Relaxed structures from a DFT study of C substituting for Si at the (111) twin boundary in MnP-type NiSi

They can include metastable forms and reference structures, such as a clean host or a free molecule. Learned potentials proposed many of the starting structures, and made any amorphous part.

A periodic cell (CNi48Si47), relaxed in r2SCAN:
96
Lattice="10.2221 0 0 0 10.034 0 0 0 11.1379" pbc="T T T"
Si 6.504 0.843 0.353
Si 1.373 4.129 0.397
Si 6.496 4.186 0.367
Si 6.496 7.534 0.367
Si 1.372 7.591 0.396
C 1.691 0.843 0.47
Ni 8.123 2.522 0.937
Ni 8.122 9.198 0.937
Ni 2.968 2.434 0.952
Ni 2.974 5.862 0.953
Ni 8.109 5.86 0.954
Ni 2.968 9.286 0.952
Ni 0.552 2.197 1.477
Ni 0.553 9.521 1.478
Ni 5.546 2.505 1.634
Ni 0.437 5.86 1.627
Ni 5.54 5.86 1.633
Ni 5.546 9.214 1.635
Si 9.015 0.843 2.234
Si 3.932 4.166 2.195
Si 9.115 4.152 2.183
Si 3.933 7.556 2.196
Si 9.115 7.569 2.183
Si 3.969 0.843 2.275
Si 7.242 2.525 3.135
Si 2.115 5.86 3.141
Si 7.234 5.859 3.134
Si 7.242 9.195 3.136
Si 2.109 2.494 3.153
Si 2.109 9.226 3.153
Ni 0.517 0.843 3.75
Ni 0.524 4.178 3.73
Ni 5.622 4.179 3.725
Ni 0.525 7.544 3.73
Ni 5.622 7.542 3.725
Ni 5.65 0.843 3.754
Ni 3.079 0.843 4.448
Ni 8.183 0.844 4.419
Ni 3.067 4.179 4.403
Ni 8.192 4.192 4.402
Ni 3.068 7.54 4.404
Ni 8.192 7.526 4.401
Si 4.672 2.516 5.02
Si 9.784 2.522 5.005
Si 4.671 5.86 4.987
Si 9.795 5.86 5.002
Si 4.672 9.204 5.02
Si 9.783 9.198 5.005
Si 1.377 0.843 5.947
Si 6.502 0.843 5.948
Si 1.399 4.187 5.935
Si 6.502 4.186 5.92
Si 1.399 7.533 5.935
Si 6.503 7.534 5.921
Ni 2.99 2.504 6.546
Ni 8.101 2.519 6.523
Ni 2.998 5.86 6.518
Ni 8.1 5.858 6.511
Ni 2.99 9.217 6.546
Ni 8.101 9.203 6.523
Ni 0.433 2.532 7.193
Ni 5.544 2.52 7.213
Ni 0.441 5.86 7.198
Ni 5.542 5.859 7.192
Ni 0.433 9.187 7.193
Ni 5.544 9.2 7.212
Si 3.925 0.844 7.841
Si 9.062 0.844 7.781
Si 3.935 4.186 7.8
Si 9.053 4.194 7.79
Si 3.936 7.535 7.799
Si 9.052 7.525 7.789
Si 2.09 2.507 8.741
Si 7.231 2.521 8.724
Si 2.127 5.86 8.72
Si 7.215 5.86 8.71
Si 2.089 9.212 8.74
Si 7.23 9.198 8.724
Ni 0.484 0.843 9.28
Ni 5.619 0.844 9.307
Ni 0.514 4.208 9.305
Ni 5.617 4.186 9.313
Ni 0.513 7.513 9.305
Ni 5.617 7.534 9.313
Ni 8.196 0.843 9.984
Ni 3.059 4.181 9.998
Ni 8.18 4.202 9.988
Ni 3.06 7.54 9.998
Ni 8.18 7.517 9.988
Ni 2.909 0.842 10.111
Si 9.781 2.513 10.526
Si 9.781 9.207 10.526
Si 4.658 2.503 10.579
Si 4.658 5.86 10.58
Si 9.799 5.86 10.591
Si 4.66 9.217 10.579

A periodic cell (CNi120Si119), relaxed in r2SCAN with the first 42 atoms held:
240
Lattice="10.3848 6.2326 0 -7.9396 6.2326 0 0 0 25.4229" pbc="T T T"
Ni 0.103 1.314 0
Ni -0.793 5.013 0
Ni 5.316 5.013 0
Ni -1.729 7.547 0
Ni 4.38 7.547 0
Ni 3.484 11.246 0
Si -4.029 7.242 1.133
Si 2.079 7.241 1.133
Si 8.188 7.241 1.133
Ni 2.18 2.553 1.3
Si -0.035 3.245 1.3
Si -2.482 4.264 1.333
Si 3.626 4.264 1.333
Ni 0.349 8.785 1.3
Ni 6.457 8.785 1.3
Si -1.867 9.478 1.3
Si 4.241 9.478 1.3
Si 1.794 10.497 1.333
Ni -4.705 5.041 1.553
Ni 1.403 5.041 1.553
Ni 7.512 5.041 1.553
Si -6.441 6.582 1.653
Si -0.333 6.581 1.653
Si 5.776 6.581 1.653
Si -6.441 6.582 23.769
Si -0.333 6.581 23.769
Si 5.776 6.581 23.769
Ni -4.705 5.041 23.87
Ni 1.403 5.041 23.87
Ni 7.512 5.041 23.87
Ni 2.18 2.553 24.123
Si -0.035 3.245 24.123
Si -2.482 4.264 24.09
Si 3.626 4.264 24.09
Ni 0.349 8.785 24.123
Ni 6.457 8.785 24.123
Si -1.867 9.478 24.123
Si 4.241 9.478 24.123
Si 1.794 10.497 24.09
Si -4.029 7.242 24.29
Si 2.079 7.241 24.29
Si 8.188 7.241 24.29
Ni -2.557 6.245 2.497
Ni 3.551 6.247 2.49
Ni 9.659 6.247 2.494
Ni -1.695 2.529 2.764
Ni -3.526 8.759 2.761
Ni 2.577 8.76 2.759
Si 2.133 2.176 3.505
Si 0.305 8.412 3.51
Si 6.415 8.412 3.51
Ni 0.421 3.697 3.687
Ni -1.408 9.929 3.688
Ni 4.698 9.928 3.678
Si -4.291 5.475 3.816
Si 1.815 5.482 3.815
Si 7.923 5.486 3.82
Si -1.826 4.498 3.91
Si 4.282 4.5 3.89
Si 2.447 10.73 3.897
Ni -6.525 6.243 4.006
Ni -0.417 6.245 4.013
Ni 5.692 6.247 4.006
Si -0.308 1.537 4.268
Si -2.137 7.768 4.266
Si 3.968 7.769 4.253
Ni -4.393 7.476 4.992
Ni 1.712 7.478 5.002
Ni 7.823 7.487 5.008
Ni 2.564 3.738 5.242
Ni -3.543 3.74 5.261
Ni 0.731 9.976 5.259
Si 0.305 3.449 5.981
Si -1.523 9.661 5.981
Si 4.574 9.667 5.965
Ni -1.406 4.968 6.22
Ni 4.705 4.966 6.176
Ni 2.867 11.197 6.189
Si -6.121 6.733 6.322
Si -0.006 6.729 6.337
Si 6.097 6.736 6.327
Si -3.668 5.731 6.406
Si 2.446 5.725 6.407
Si 8.558 5.743 6.411
Ni 3.84 7.496 6.543
Ni -0.434 1.281 6.566
Ni -2.264 7.492 6.567
Si 3.971 2.796 6.743
Si -2.143 2.807 6.789
Si 2.127 9.021 6.774
Ni 1.712 2.492 7.479
Ni -0.128 8.709 7.508
Ni 5.973 8.725 7.485
Ni -5.398 4.983 7.727
Ni 6.829 4.987 7.732
Ni 0.733 4.986 7.76
Si -1.497 4.712 8.547
Si 4.578 4.682 8.467
Si 2.736 10.937 8.477
Ni -3.245 6.211 8.72
Ni 2.852 6.204 8.728
Ni 8.972 6.246 8.729
Si 4.252 7.962 8.829
Si -0.016 1.815 8.869
Si -5.487 6.984 8.902
Si 6.727 6.988 8.916
Si -1.806 7.902 8.888
Ni 3.876 2.506 9.02
Si 0.628 6.971 8.954
Ni -2.258 2.546 9.079
Ni 2.002 8.766 9.07
Si 2.153 4.015 9.23
Si -3.973 4.065 9.215
Si 0.301 10.303 9.219
Ni 5.959 3.682 9.967
Ni 4.127 9.937 9.962
Ni -0.111 3.795 10.11
Ni -7.225 6.246 10.229
Ni 4.978 6.211 10.236
Ni -0.97 6.142 10.421
Si -3.331 5.892 11.058
Si 2.703 5.879 11.051
Si 8.871 5.872 11.059
Ni -5.095 7.441 11.166
Ni 7.132 7.418 11.171
Ni 1.003 7.361 11.29
Si 0.626 1.977 11.407
Si -1.824 2.99 11.437
Si 4.236 3.007 11.399
Ni -4.04 3.688 11.423
Si -1.22 8.203 11.395
Si 4.914 8.2 11.383
Si 2.457 9.203 11.42
Ni 0.25 9.895 11.417
Ni 1.977 3.774 11.471
C 0.553 5.341 11.525
Si -5.768 5.229 11.581
Si 6.456 5.213 11.58
Ni -1.067 1.194 12.712
Ni 4.129 4.92 12.692
Ni 3.225 7.439 12.701
Ni -2.915 7.459 12.71
Ni 2.325 11.143 12.712
Ni -2.036 4.903 12.752
Si 0.372 5.266 13.415
Si -5.774 5.22 13.845
Si 6.449 5.214 13.843
Si 0.635 1.976 14.017
Si -1.838 2.967 13.986
Si 4.284 2.994 14.011
Ni -4.056 3.671 14.016
Ni 2.068 3.697 13.978
Si -1.197 8.211 14.011
Si 4.9 8.188 14.045
Si 2.468 9.215 14.004
Ni 0.251 9.915 14.005
Ni 1.029 7.414 14.176
Ni -5.094 7.425 14.253
Ni 7.119 7.413 14.253
Si -3.37 5.883 14.373
Si 2.733 5.869 14.353
Si 8.865 5.879 14.367
Ni -1.085 6.186 15.035
Ni -7.236 6.232 15.194
Ni 4.973 6.208 15.193
Ni -0.145 3.745 15.335
Ni 5.961 3.693 15.464
Ni 4.123 9.933 15.469
Si 2.117 4.04 16.181
Si -3.988 4.059 16.217
Si 0.294 10.299 16.204
Ni -2.271 2.543 16.346
Ni 3.843 2.525 16.378
Si 0.603 6.96 16.435
Ni 1.992 8.763 16.354
Si -5.498 6.983 16.515
Si 6.718 6.987 16.511
Si -1.835 7.921 16.544
Si -0.025 1.788 16.563
Si 4.246 7.958 16.598
Ni -3.263 6.216 16.705
Ni 2.836 6.211 16.692
Ni 8.961 6.239 16.702
Si -1.516 4.708 16.881
Si 2.73 10.931 16.949
Si 4.562 4.686 16.953
Ni -5.403 4.985 17.702
Ni 0.713 4.989 17.654
Ni 6.822 4.987 17.693
Ni 1.699 2.495 17.939
Ni -0.141 8.708 17.911
Ni 5.967 8.722 17.945
Si -2.15 2.806 18.635
Si 2.117 9.02 18.647
Si 3.959 2.793 18.664
Ni -0.442 1.278 18.865
Ni -2.272 7.495 18.861
Ni 3.83 7.495 18.882
Si -3.672 5.734 19.018
Si 2.435 5.722 19.005
Si 8.549 5.742 19.014
Si -6.132 6.737 19.101
Si -0.015 6.731 19.075
Si 6.087 6.732 19.099
Ni -1.412 4.969 19.203
Ni 4.695 4.963 19.242
Ni 2.86 11.197 19.236
Si 0.298 3.449 19.444
Si -1.533 9.661 19.443
Si 4.565 9.665 19.46
Ni -3.551 3.743 20.163
Ni 2.556 3.74 20.175
Ni 0.722 9.977 20.161
Ni -4.4 7.478 20.428
Ni 1.702 7.476 20.414
Ni 7.815 7.486 20.417
Si -0.313 1.538 21.159
Si -2.143 7.768 21.158
Si 3.961 7.768 21.17
Ni -6.53 6.245 21.416
Ni -0.42 6.246 21.407
Ni 5.687 6.246 21.416
Si -1.829 4.499 21.512
Si 4.277 4.498 21.53
Si 2.442 10.73 21.525
Si -4.296 5.478 21.607
Si 1.811 5.483 21.607
Si 7.918 5.486 21.605
Ni 0.417 3.698 21.739
Ni -1.412 9.929 21.737
Ni 4.693 9.929 21.746
Si 2.13 2.179 21.917
Si 0.301 8.412 21.911
Si 6.409 8.413 21.914
Ni -1.7 2.53 22.66
Ni -3.529 8.759 22.663
Ni 2.574 8.76 22.664
Ni -2.558 6.245 22.926
Ni 3.55 6.246 22.932
Ni 9.657 6.246 22.928

A periodic cell (CNi120Si119), relaxed in r2SCAN with the first 42 atoms held:
240
Lattice="10.3848 6.2326 0 -7.9396 6.2326 0 0 0 25.4229" pbc="T T T"
Ni 0.103 1.314 0
Ni -0.793 5.013 0
Ni 5.316 5.013 0
Ni -1.729 7.547 0
Ni 4.38 7.547 0
Ni 3.484 11.246 0
Si -4.029 7.242 1.133
Si 2.079 7.241 1.133
Si 8.188 7.241 1.133
Ni 2.18 2.553 1.3
Si -0.035 3.245 1.3
Si -2.482 4.264 1.333
Si 3.626 4.264 1.333
Ni 0.349 8.785 1.3
Ni 6.457 8.785 1.3
Si -1.867 9.478 1.3
Si 4.241 9.478 1.3
Si 1.794 10.497 1.333
Ni -4.705 5.041 1.553
Ni 1.403 5.041 1.553
Ni 7.512 5.041 1.553
Si -6.441 6.582 1.653
Si -0.333 6.581 1.653
Si 5.776 6.581 1.653
Si -6.441 6.582 23.769
Si -0.333 6.581 23.769
Si 5.776 6.581 23.769
Ni -4.705 5.041 23.87
Ni 1.403 5.041 23.87
Ni 7.512 5.041 23.87
Ni 2.18 2.553 24.123
Si -0.035 3.245 24.123
Si -2.482 4.264 24.09
Si 3.626 4.264 24.09
Ni 0.349 8.785 24.123
Ni 6.457 8.785 24.123
Si -1.867 9.478 24.123
Si 4.241 9.478 24.123
Si 1.794 10.497 24.09
Si -4.029 7.242 24.29
Si 2.079 7.241 24.29
Si 8.188 7.241 24.29
Ni -2.558 6.248 2.487
Ni 3.551 6.248 2.488
Ni 9.66 6.249 2.49
Ni -1.698 2.527 2.758
Ni -3.533 8.761 2.758
Ni 2.576 8.764 2.757
Si 2.13 2.181 3.507
Si 0.299 8.415 3.504
Si 6.405 8.415 3.503
Ni 0.417 3.698 3.679
Ni -1.414 9.931 3.675
Ni 4.693 9.936 3.681
Si -4.298 5.488 3.813
Si 1.81 5.485 3.81
Si 7.919 5.486 3.812
Si -1.833 4.5 3.886
Si 4.275 4.499 3.891
Si 2.445 10.736 3.897
Ni -6.53 6.25 4.011
Ni -0.421 6.248 4
Ni 5.684 6.248 4.001
Si -0.313 1.537 4.264
Si -2.147 7.769 4.253
Si 3.966 7.776 4.252
Ni -4.406 7.483 5.001
Ni 1.71 7.488 4.989
Ni 7.815 7.485 4.989
Ni -3.554 3.744 5.241
Ni 2.556 3.747 5.244
Ni 0.724 9.981 5.248
Si 0.297 3.434 5.97
Si -1.539 9.668 5.96
Si 4.575 9.683 5.973
Ni -1.413 4.971 6.165
Ni 4.694 4.967 6.177
Ni 2.866 11.207 6.191
Si -6.123 6.742 6.346
Si -0.016 6.736 6.313
Si 6.088 6.739 6.318
Si -3.677 5.732 6.403
Si 2.441 5.739 6.393
Si 8.55 5.746 6.395
Ni -2.278 7.499 6.54
Ni 3.835 7.503 6.539
Ni -0.436 1.277 6.565
Si -2.151 2.798 6.748
Si 3.95 2.795 6.763
Si 2.126 9.033 6.759
Ni 1.699 2.494 7.486
Ni -0.135 8.723 7.473
Ni 5.971 8.731 7.482
Ni -5.399 5.004 7.75
Ni 0.727 4.993 7.709
Ni 6.825 4.988 7.716
Si -1.547 4.716 8.445
Si 4.559 4.691 8.464
Si 2.751 10.932 8.484
Ni -3.276 6.229 8.71
Ni 2.839 6.207 8.716
Ni 8.961 6.229 8.693
Si 4.255 7.943 8.827
Si -1.853 7.965 8.821
Si 0.009 1.736 8.911
Si 0.609 6.972 8.909
Si 6.724 6.982 8.901
Ni -2.266 2.539 9.021
Si -5.522 7.005 9.005
Ni 2.006 8.763 9.044
Ni 3.838 2.532 9.053
Si 2.094 4.03 9.245
Si -3.971 4.064 9.215
Si 0.308 10.298 9.197
Ni -0.179 3.74 9.892
Ni 5.983 3.714 9.932
Ni 4.149 9.909 9.953
Ni -7.27 6.185 10.22
Ni -1.14 6.233 10.233
Ni 4.979 6.203 10.238
Si 8.881 5.881 11.027
Si 2.753 5.831 11.057
Si -3.363 5.909 11.06
Ni 7.14 7.432 11.14
Ni 1.038 7.389 11.163
Ni -5.11 7.458 11.311
Si -1.747 2.98 11.376
Si 4.346 3.011 11.389
Ni 2.063 3.638 11.443
Ni -4.004 3.695 11.414
Si -1.178 8.206 11.368
Si 4.935 8.203 11.377
Si 2.48 9.199 11.406
Ni 0.27 9.904 11.398
Si -5.782 5.228 11.562
Si 0.319 5.159 11.557
Si 6.488 5.23 11.568
Ni -1.184 1.163 12.694
C 1.813 2.171 12.661
Ni -1.958 4.925 12.704
Ni 4.193 4.922 12.705
Ni 3.24 7.428 12.701
Ni -2.847 7.464 12.716
Ni 2.329 11.155 12.689
Si -5.759 5.199 13.836
Si 0.355 5.236 13.826
Si 6.479 5.213 13.841
Si 0.52 1.881 13.949
Si -1.816 2.959 13.959
Si 4.361 3.015 14.023
Ni -4.017 3.677 14.009
Ni 2.09 3.679 13.957
Si -1.156 8.197 14.045
Si 4.924 8.192 14.034
Si 2.493 9.214 13.999
Ni 0.283 9.909 14.01
Ni -5.07 7.447 14.141
Ni 1.057 7.413 14.27
Ni 7.122 7.407 14.289
Si -3.338 5.89 14.364
Si 2.783 5.862 14.367
Si 8.892 5.88 14.377
Ni -7.204 6.201 15.208
Ni -1.109 6.213 15.192
Ni 4.999 6.209 15.196
Ni -0.139 3.67 15.412
Ni 6.002 3.702 15.484
Ni 4.153 9.925 15.469
Si -3.951 4.048 16.211
Si 2.148 4.036 16.175
Si 0.327 10.282 16.219
Ni -2.249 2.518 16.372
Ni 3.874 2.517 16.373
Ni 2.032 8.758 16.381
Si -5.456 6.979 16.479
Si 0.636 6.971 16.519
Si 6.738 6.967 16.529
Si 0.015 1.726 16.582
Si -1.823 7.954 16.604
Si 4.276 7.953 16.602
Ni -3.228 6.204 16.719
Ni 2.866 6.208 16.709
Ni 8.978 6.216 16.716
Si -1.502 4.669 16.938
Si 4.586 4.683 16.96
Si 2.757 10.915 16.964
Ni -5.369 4.983 17.688
Ni 0.747 4.971 17.688
Ni 6.849 4.976 17.704
Ni 1.724 2.481 17.932
Ni 5.999 8.716 17.946
Ni -0.111 8.713 17.954
Si -2.129 2.782 18.663
Si 3.978 2.785 18.664
Si 2.147 9.022 18.67
Ni -0.416 1.258 18.88
Ni -2.253 7.489 18.888
Ni 3.853 7.489 18.884
Si -3.65 5.723 19.027
Si 2.459 5.725 19.024
Si 8.57 5.729 19.029
Si -6.101 6.729 19.094
Si 0.003 6.719 19.1
Si 6.106 6.723 19.11
Ni -1.391 4.954 19.233
Ni 4.711 4.956 19.248
Ni 2.889 11.194 19.247
Si 0.319 3.425 19.451
Si -1.518 9.66 19.465
Si 4.595 9.664 19.457
Ni -3.532 3.732 20.176
Ni 2.571 3.734 20.175
Ni 0.741 9.969 20.179
Ni -4.385 7.473 20.43
Ni 1.72 7.473 20.43
Ni 7.83 7.475 20.433
Si -0.299 1.534 21.169
Si -2.132 7.766 21.175
Si 3.975 7.766 21.172
Ni -6.516 6.241 21.417
Ni -0.409 6.239 21.416
Ni 5.696 6.239 21.423
Si -1.819 4.496 21.529
Si 4.285 4.495 21.533
Si 2.456 10.731 21.533
Si -4.285 5.474 21.61
Si 1.822 5.476 21.611
Si 7.929 5.476 21.612
Ni 0.429 3.692 21.743
Ni 4.705 9.925 21.746
Ni -1.402 9.924 21.752
Si 2.142 2.173 21.917
Si 0.31 8.405 21.919
Si 6.417 8.406 21.919
Ni -1.694 2.525 22.663
Ni -3.527 8.758 22.665
Ni 2.582 8.759 22.665
Ni -2.553 6.245 22.935
Ni 3.554 6.245 22.934
Ni 9.663 6.247 22.934

A periodic cell (CNi120Si119), relaxed in r2SCAN with the first 42 atoms held:
240
Lattice="10.3848 6.2326 0 -7.9396 6.2326 0 0 0 25.4229" pbc="T T T"
Ni 0.103 1.314 0
Ni -0.793 5.013 0
Ni 5.316 5.013 0
Ni -1.729 7.547 0
Ni 4.38 7.547 0
Ni 3.484 11.246 0
Si -4.029 7.242 1.133
Si 2.079 7.241 1.133
Si 8.188 7.241 1.133
Ni 2.18 2.553 1.3
Si -0.035 3.245 1.3
Si -2.482 4.264 1.333
Si 3.626 4.264 1.333
Ni 0.349 8.785 1.3
Ni 6.457 8.785 1.3
Si -1.867 9.478 1.3
Si 4.241 9.478 1.3
Si 1.794 10.497 1.333
Ni -4.705 5.041 1.553
Ni 1.403 5.041 1.553
Ni 7.512 5.041 1.553
Si -6.441 6.582 1.653
Si -0.333 6.581 1.653
Si 5.776 6.581 1.653
Si -6.441 6.582 23.769
Si -0.333 6.581 23.769
Si 5.776 6.581 23.769
Ni -4.705 5.041 23.87
Ni 1.403 5.041 23.87
Ni 7.512 5.041 23.87
Ni 2.18 2.553 24.123
Si -0.035 3.245 24.123
Si -2.482 4.264 24.09
Si 3.626 4.264 24.09
Ni 0.349 8.785 24.123
Ni 6.457 8.785 24.123
Si -1.867 9.478 24.123
Si 4.241 9.478 24.123
Si 1.794 10.497 24.09
Si -4.029 7.242 24.29
Si 2.079 7.241 24.29
Si 8.188 7.241 24.29
Ni -2.555 6.247 2.488
Ni 3.552 6.246 2.487
Ni 9.662 6.247 2.485
Ni -1.697 2.528 2.756
Ni -3.53 8.76 2.757
Ni 2.578 8.76 2.757
Si 2.133 2.179 3.504
Si 0.303 8.408 3.505
Si 6.406 8.411 3.5
Ni 0.421 3.699 3.685
Ni -1.41 9.927 3.672
Ni 4.694 9.929 3.68
Si -4.294 5.478 3.811
Si 1.814 5.482 3.811
Si 7.92 5.482 3.807
Si -1.828 4.498 3.892
Si 4.28 4.497 3.894
Si 2.446 10.732 3.889
Ni -6.525 6.245 4.004
Ni -0.418 6.244 4.009
Ni 5.688 6.244 3.997
Si -0.304 1.539 4.248
Si -2.141 7.768 4.252
Si 3.966 7.768 4.252
Ni -4.397 7.476 4.989
Ni 1.708 7.474 4.994
Ni 7.824 7.485 4.978
Ni -3.547 3.735 5.24
Ni 2.557 3.741 5.245
Ni 0.724 9.974 5.242
Si 0.311 3.433 5.979
Si -1.536 9.663 5.961
Si 4.582 9.67 5.969
Ni -1.402 4.957 6.184
Ni 4.696 4.965 6.182
Ni 2.876 11.199 6.169
Si -6.11 6.733 6.339
Si -0.006 6.717 6.335
Si 6.094 6.738 6.306
Si -3.668 5.723 6.391
Si 2.444 5.728 6.404
Si 8.559 5.74 6.376
Ni -0.426 1.26 6.533
Ni -2.268 7.491 6.537
Ni 3.839 7.495 6.536
Si -2.147 2.783 6.748
Si 3.959 2.789 6.74
Si 2.128 9.025 6.747
Ni 1.702 2.481 7.497
Ni -0.131 8.715 7.473
Ni 5.978 8.723 7.483
Ni -5.39 4.992 7.74
Ni 6.843 4.995 7.687
Ni 0.749 4.968 7.759
Si 2.733 10.918 8.447
Si -1.518 4.669 8.467
Si 4.582 4.658 8.485
Ni -3.233 6.2 8.689
Ni 2.855 6.205 8.706
Ni 8.95 6.212 8.7
Si -0.01 1.716 8.815
Si 4.256 7.944 8.822
Si -1.851 7.972 8.839
Si 0.626 6.973 8.91
Si 6.716 6.964 8.896
Ni -2.273 2.516 9.031
Ni 3.884 2.492 8.97
Si -5.452 6.98 8.999
Ni 2.008 8.764 9.032
Si -3.965 4.061 9.211
Si 0.289 10.278 9.197
Si 2.193 4.011 9.279
Ni 6.037 3.717 9.915
Ni 4.13 9.924 9.935
Ni -0.148 3.673 9.974
Ni -7.253 6.188 10.211
Ni -1.119 6.206 10.214
Ni 4.975 6.196 10.229
Si 8.839 5.87 11.041
Si -3.355 5.927 11.05
Si 2.787 5.87 11.072
Ni 7.101 7.41 11.147
Ni 1.01 7.424 11.16
Ni -5.118 7.367 11.348
Si -1.281 8.226 11.347
Si 0.531 1.909 11.378
Si -1.843 2.983 11.393
Ni -4.042 3.685 11.406
Si 4.897 8.198 11.378
Si 2.451 9.235 11.398
Ni 0.237 9.9 11.409
Ni 2.074 3.736 11.491
Si -5.787 5.182 11.569
Si 0.349 5.243 11.562
Si 6.434 5.194 11.576
Ni -1.181 1.201 12.707
C 1.895 2.23 12.687
Ni -1.949 4.907 12.695
Ni 3.197 7.492 12.707
Ni 2.313 11.177 12.694
Ni 4.187 5.03 12.789
Ni -2.852 7.426 12.752
Si -5.784 5.207 13.841
Si 0.356 5.249 13.832
Si 6.447 5.215 13.846
Si 4.381 3.033 13.916
Si 0.54 1.911 14.018
Si -1.845 2.989 14.007
Ni -4.048 3.69 14.005
Ni 2.116 3.7 13.985
Si -1.172 8.225 14.004
Si 4.899 8.199 14.039
Si 2.472 9.251 14.015
Ni 0.267 9.928 14.016
Ni -5.078 7.448 14.136
Ni 1.039 7.431 14.256
Ni 7.113 7.42 14.277
Si -3.349 5.885 14.374
Si 2.782 5.901 14.377
Si 8.871 5.888 14.387
Ni -7.212 6.222 15.217
Ni -1.129 6.237 15.17
Ni 4.998 6.23 15.215
Ni -0.142 3.692 15.419
Ni 5.995 3.708 15.49
Ni 4.138 9.938 15.482
Si -3.963 4.058 16.21
Si 2.147 4.057 16.194
Si 0.315 10.297 16.223
Ni 3.864 2.539 16.337
Ni -2.253 2.532 16.385
Ni 2.016 8.768 16.383
Si -5.454 6.997 16.479
Si 0.619 6.981 16.51
Si 6.734 6.982 16.534
Si 0.003 1.744 16.61
Si -1.839 7.965 16.599
Si 4.267 7.969 16.611
Ni -3.232 6.21 16.727
Ni 2.857 6.224 16.719
Ni 8.971 6.229 16.721
Si -1.506 4.689 16.941
Si 4.581 4.692 16.957
Si 2.745 10.926 16.969
Ni -5.378 4.998 17.689
Ni 0.739 4.986 17.694
Ni 6.842 4.988 17.714
Ni 1.724 2.494 17.943
Ni -0.124 8.725 17.949
Ni 5.995 8.731 17.952
Si 3.973 2.789 18.646
Si -2.131 2.795 18.672
Si 2.138 9.028 18.671
Ni -0.422 1.267 18.888
Ni -2.256 7.495 18.889
Ni 3.848 7.5 18.887
Si -3.657 5.73 19.031
Si 2.454 5.735 19.031
Si 8.564 5.739 19.035
Si -6.107 6.737 19.097
Si -0.001 6.733 19.098
Si 6.101 6.735 19.111
Ni -1.395 4.966 19.235
Ni 4.707 4.963 19.245
Ni 2.882 11.202 19.25
Si 0.316 3.438 19.457
Si -1.527 9.665 19.465
Si 4.59 9.675 19.46
Ni -3.537 3.74 20.181
Ni 2.573 3.74 20.175
Ni 0.734 9.977 20.178
Ni -4.387 7.482 20.427
Ni 1.716 7.481 20.433
Ni 7.827 7.483 20.437
Si -0.3 1.539 21.174
Si -2.135 7.77 21.177
Si 3.972 7.772 21.174
Ni -6.518 6.245 21.419
Ni -0.412 6.246 21.416
Ni 5.694 6.245 21.422
Si -1.82 4.5 21.53
Si 4.284 4.499 21.533
Si 2.452 10.733 21.534
Si -4.287 5.482 21.611
Si 1.82 5.482 21.612
Si 7.926 5.483 21.615
Ni 0.429 3.697 21.747
Ni 4.702 9.931 21.749
Ni -1.406 9.93 21.751
Si 2.141 2.178 21.917
Si 0.306 8.412 21.92
Si 6.413 8.412 21.92
Ni -1.695 2.528 22.666
Ni -3.529 8.76 22.665
Ni 2.58 8.761 22.666
Ni -2.553 6.247 22.936
Ni 3.555 6.247 22.937
Ni 9.663 6.248 22.936
